Relaxed surfaces of BeHf6N4 (C2/m)

Miller indices refer to the conventional cell with roughly a = 5.6 Å, b = 9.7 Å, c = 5.6 Å, beta = 109.5°. A slab's termination, or an adsorbate's site, needn't be the most stable one. Unless it was free, the lattice is the bulk crystal's, which may come from another functional.

A (10-1) slab with O added as an adsorbate (4 Be, 24 Hf, 16 N and 1 O atoms), relaxed in r2SCAN with the first 22 atoms held:
45
Lattice="6.454 0 0 0 9.9062 0 0 0 21.9416" pbc="T T F"
Be 6.448 4.953 5.827
N 3.217 1.601 6.164
N 3.217 8.305 6.164
Hf 1.603 0 6.333
N 6.432 1.582 6.286
N 6.432 8.325 6.286
Hf 1.571 3.067 6.383
Hf 4.862 3.053 6.388
Hf 1.571 6.839 6.383
Hf 4.862 6.853 6.388
Hf 4.799 0 6.497
N 1.6 3.289 8.533
N 4.837 3.333 8.517
Hf 3.211 4.953 8.476
Hf 6.449 4.953 8.459
N 1.6 6.617 8.533
N 4.837 6.573 8.517
Be 1.622 0 8.621
Hf 3.234 1.726 8.643
Hf 3.234 8.18 8.643
Hf 6.434 1.717 8.668
Hf 6.434 8.189 8.668
Hf 1.619 3.197 10.8
Hf 4.839 3.205 10.786
Be 3.213 4.953 10.83
Hf 1.62 6.709 10.8
Hf 4.839 6.702 10.785
Hf 1.618 0 10.935
Hf 4.828 0 10.917
N 6.448 1.605 10.937
N 3.237 1.654 10.938
N 3.237 8.252 10.938
N 6.448 8.301 10.937
Hf 0.071 4.953 12.899
Hf 3.26 1.705 13.147
Hf 6.446 1.909 13.053
N 4.879 3.363 13.122
Hf 3.267 4.953 13.103
N 4.879 6.543 13.122
Hf 6.446 7.997 13.052
Hf 3.261 8.202 13.146
N 1.651 3.329 13.234
N 1.652 6.578 13.235
Be 4.974 0 13.947
O 3.448 0 14.322

A (10-1) slab with O added as an adsorbate (4 Be, 24 Hf, 16 N and 1 O atoms), relaxed in r2SCAN with the first 22 atoms held:
45
Lattice="6.454 0 0 0 9.9062 0 0 0 21.9416" pbc="T T F"
Be 6.448 4.953 5.827
N 3.217 1.601 6.164
N 3.217 8.305 6.164
Hf 1.603 0 6.333
N 6.432 1.582 6.286
N 6.432 8.325 6.286
Hf 1.571 3.067 6.383
Hf 4.862 3.053 6.388
Hf 1.571 6.839 6.383
Hf 4.862 6.853 6.388
Hf 4.799 0 6.497
N 1.6 3.289 8.533
N 4.837 3.333 8.517
Hf 3.211 4.953 8.476
Hf 6.449 4.953 8.459
N 1.6 6.617 8.533
N 4.837 6.573 8.517
Be 1.622 0 8.621
Hf 3.234 1.726 8.643
Hf 3.234 8.18 8.643
Hf 6.434 1.717 8.668
Hf 6.434 8.189 8.668
Hf 1.602 3.225 10.795
Hf 4.848 3.211 10.785
Be 3.221 4.952 10.827
Hf 1.602 6.679 10.794
Hf 4.848 6.693 10.785
Hf 4.845 -0.001 10.937
Hf 1.61 9.905 10.926
N 0.008 1.605 10.97
N 3.214 1.645 10.961
N 0.008 8.299 10.97
N 3.214 8.259 10.961
Hf 0.023 4.952 12.896
Hf 3.225 1.776 13.083
Hf 6.434 1.848 13.075
N 4.858 3.35 13.147
Hf 3.257 4.952 13.102
N 4.858 6.553 13.147
Hf 3.225 8.128 13.084
Hf 6.433 8.056 13.075
O 1.678 9.905 13.13
N 1.62 3.322 13.246
N 1.619 6.582 13.245
Be 4.864 9.905 13.619

A (10-1) slab (4 Be, 24 Hf and 16 N atoms), relaxed in r2SCAN with the first 22 atoms held:
44
Lattice="6.454 0 0 0 9.9062 0 0 0 21.9416" pbc="T T F"
Be 6.448 4.953 5.827
N 3.217 1.601 6.164
N 3.217 8.305 6.164
Hf 1.603 0 6.333
N 6.432 1.582 6.286
N 6.432 8.325 6.286
Hf 1.571 3.067 6.383
Hf 4.862 3.053 6.388
Hf 1.571 6.839 6.383
Hf 4.862 6.853 6.388
Hf 4.799 0 6.497
N 1.6 3.289 8.533
N 4.837 3.333 8.517
Hf 3.211 4.953 8.476
Hf 6.449 4.953 8.459
N 1.6 6.617 8.533
N 4.837 6.573 8.517
Be 1.622 0 8.621
Hf 3.234 1.726 8.643
Hf 3.234 8.18 8.643
Hf 6.434 1.717 8.668
Hf 6.434 8.189 8.668
Hf 1.597 3.223 10.796
Hf 4.85 3.232 10.771
Be 3.206 4.953 10.819
Hf 1.597 6.683 10.796
Hf 4.85 6.674 10.771
N 6.446 1.622 10.922
N 3.229 1.664 10.908
N 3.229 8.242 10.908
N 6.446 8.285 10.922
Hf 1.616 0 10.967
Hf 4.834 0 10.983
Hf 0.032 4.953 12.936
Hf 3.258 1.888 13.056
Hf 6.423 1.903 13.052
Hf 3.229 4.953 13.107
Hf 3.258 8.019 13.055
Hf 6.423 8.004 13.052
N 4.852 3.372 13.158
N 4.852 6.534 13.158
N 1.613 3.352 13.277
N 1.613 6.555 13.278
Be 4.836 0 13.611
